Relaxed structures from a DFT study of a free-standing (111) film of 5 cation layers cut from cubic (fluorite, Fm-3m) CeO2; with 1 H2O taken up on each face per 51 Å² cell

They can include metastable forms, forms that only their symmetry keeps from distorting, and reference structures, such as a clean host or a free molecule. Many lattices were held, and may come from another functional. Learned potentials proposed many of the starting structures, and made any amorphous part.

A film (20 Ce, 4 H and 42 O atoms), relaxed in r2SCAN+rVV10:
66
Lattice="7.6747 0 0 3.8374 6.6465 0 0 0 31.7" pbc="T T F"
H 6.493 4.33 6.994
O 7.392 4.69 6.994
H 7.32 5.648 7.17
O 3.816 0.083 8.753
O 5.685 3.294 8.775
O 3.843 6.629 8.827
O 1.941 3.298 8.858
Ce 1.912 1.104 9.589
Ce 5.733 1.109 9.575
Ce 3.829 4.423 9.589
Ce 7.687 4.401 9.557
O 9.549 5.542 10.349
O 3.84 2.203 10.409
O 7.645 2.227 10.352
O 5.79 5.514 10.356
O 1.893 1.096 11.891
O 5.759 1.094 11.902
O 3.825 4.444 11.886
O 7.676 4.414 11.918
Ce 3.829 2.208 12.701
Ce 7.664 2.209 12.695
Ce 5.753 5.529 12.691
Ce 9.581 5.533 12.692
O 1.921 3.312 13.479
O 5.738 3.317 13.474
O 3.831 6.636 13.485
O 7.663 6.645 13.472
O 7.665 2.213 15.042
O 5.754 5.53 15.046
O 9.578 5.531 15.046
O 3.831 2.204 15.055
Ce 5.748 3.316 15.83
Ce 9.585 3.316 15.83
Ce 7.666 6.638 15.834
Ce 11.503 6.639 15.826
O 1.903 1.1 16.614
O 5.754 1.102 16.615
O 3.831 4.426 16.606
O 7.664 4.419 16.619
O 1.92 3.323 18.181
O 5.74 3.315 18.188
O 7.669 6.641 18.175
O 11.499 6.631 18.187
Ce 1.908 1.098 18.965
Ce 5.753 1.104 18.97
Ce 3.829 4.425 18.96
Ce 7.663 4.421 18.969
O 7.681 2.211 19.743
O 3.825 2.193 19.769
O 5.759 5.537 19.759
O 9.565 5.539 19.775
O 1.885 1.09 21.308
O 5.784 1.131 21.305
O 3.838 4.432 21.252
O 7.638 4.396 21.312
Ce 3.828 2.214 22.072
Ce 7.7 2.21 22.105
Ce 5.732 5.523 22.085
Ce 9.584 5.533 22.072
O 1.943 3.331 22.801
O 7.685 6.645 22.831
O 5.658 3.353 22.912
O 3.817 6.579 22.883
H 6.431 2.554 24.474
H 7.144 1.179 24.706
O 7.292 2.134 24.671

A film (20 Ce, 4 H and 42 O atoms), relaxed in r2SCAN+rVV10:
66
Lattice="7.6747 0 0 3.8374 6.6465 0 0 0 32" pbc="T T F"
H 5.238 0.58 7.015
O 5.952 0.864 7.592
H 7.385 0.087 8.013
O 4.11 6.488 8.79
O 1.935 3.313 9.137
O 5.755 3.419 9.18
O 7.576 6.593 9.153
Ce 5.699 1.135 9.765
Ce 1.963 1.118 9.89
Ce 3.847 4.377 9.895
Ce 7.668 4.429 9.866
O 7.665 2.11 10.593
O 3.857 2.193 10.644
O 9.667 5.593 10.596
O 5.69 5.575 10.726
O 7.699 4.408 12.124
O 1.935 1.137 12.208
O 5.743 1.111 12.23
O 3.815 4.391 12.202
Ce 3.846 2.203 13.003
Ce 7.669 2.197 12.966
Ce 5.752 5.535 12.99
Ce 9.599 5.543 12.967
O 3.845 6.632 13.749
O 5.774 3.336 13.766
O 9.576 3.329 13.78
O 7.67 6.613 13.764
O 3.844 2.2 15.329
O 7.669 2.195 15.327
O 5.753 5.537 15.345
O 9.599 5.544 15.333
Ce 1.915 3.318 16.11
Ce 5.761 3.315 16.118
Ce 3.836 6.64 16.118
Ce 7.678 6.635 16.122
O 1.917 1.105 16.903
O 5.759 1.105 16.909
O 3.838 4.419 16.893
O 7.676 4.416 16.897
O 1.926 3.324 18.469
O 5.753 3.317 18.474
O 3.834 6.629 18.471
O 7.677 6.635 18.461
Ce 1.918 1.098 19.25
Ce 3.837 4.423 19.245
Ce 5.761 1.103 19.258
Ce 7.672 4.419 19.257
O 7.688 2.208 20.029
O 5.768 5.537 20.046
O 3.834 2.19 20.053
O 9.573 5.539 20.062
O 3.846 4.429 21.537
O 1.895 1.09 21.594
O 5.791 1.129 21.593
O 7.648 4.393 21.598
Ce 3.836 2.213 22.358
Ce 7.709 2.209 22.39
Ce 5.741 5.522 22.371
Ce 9.592 5.531 22.359
O 1.952 3.33 23.09
O 7.693 6.641 23.118
O 5.666 3.352 23.197
O 3.827 6.577 23.167
H 6.438 2.551 24.756
H 7.15 1.174 24.985
O 7.299 2.13 24.951

A film (20 Ce, 4 H and 42 O atoms), relaxed in r2SCAN+rVV10:
66
Lattice="7.6747 0 0 3.8374 6.6465 0 0 0 31.9" pbc="T T F"
H 4.009 5.122 6.984
O 4.132 4.369 7.569
H 5.521 3.519 7.988
O 6.016 3.155 8.765
O 7.656 0.103 9.125
O 7.676 6.628 9.11
O 9.493 3.266 9.152
Ce 3.769 4.456 9.741
Ce 1.9 1.105 9.839
Ce 5.754 1.054 9.863
Ce 7.711 4.439 9.867
O 3.907 2.266 10.568
O 5.73 5.438 10.569
O 9.607 5.522 10.616
O 7.596 2.245 10.699
O 1.933 1.087 12.096
O 5.724 1.068 12.179
O 3.811 4.431 12.202
O 7.682 4.459 12.174
Ce 3.833 2.219 12.938
Ce 5.739 5.521 12.939
Ce 7.659 2.211 12.961
Ce 9.591 5.527 12.975
O 0.009 0.011 13.737
O 3.808 0.003 13.75
O 1.901 3.291 13.738
O 5.754 3.312 13.72
O 3.833 2.218 15.302
O 7.658 2.212 15.314
O 5.74 5.521 15.301
O 9.588 5.529 15.3
Ce 5.744 3.317 16.088
Ce 9.584 3.313 16.09
Ce 7.661 6.642 16.083
Ce 11.505 6.64 16.088
O 1.906 1.099 16.867
O 5.747 1.099 16.871
O 3.827 4.427 16.87
O 7.664 4.424 16.872
O 1.916 3.319 18.437
O 5.739 3.315 18.442
O 7.665 6.642 18.433
O 11.499 6.635 18.442
Ce 1.907 1.098 19.223
Ce 5.75 1.104 19.224
Ce 3.827 4.425 19.217
Ce 7.661 4.423 19.221
O 3.823 2.193 20.026
O 7.677 2.214 19.998
O 5.756 5.537 20.014
O 9.565 5.538 20.026
O 3.837 4.432 21.508
O 1.879 1.089 21.564
O 5.784 1.126 21.559
O 7.637 4.401 21.565
Ce 3.827 2.212 22.328
Ce 5.729 5.523 22.342
Ce 9.584 5.533 22.327
Ce 7.694 2.219 22.356
O 3.845 0.001 23.088
O 1.939 3.333 23.054
O 3.813 6.569 23.148
O 5.664 3.347 23.16
H 6.443 2.472 24.773
H 7.2 1.103 24.865
O 7.317 2.065 24.916
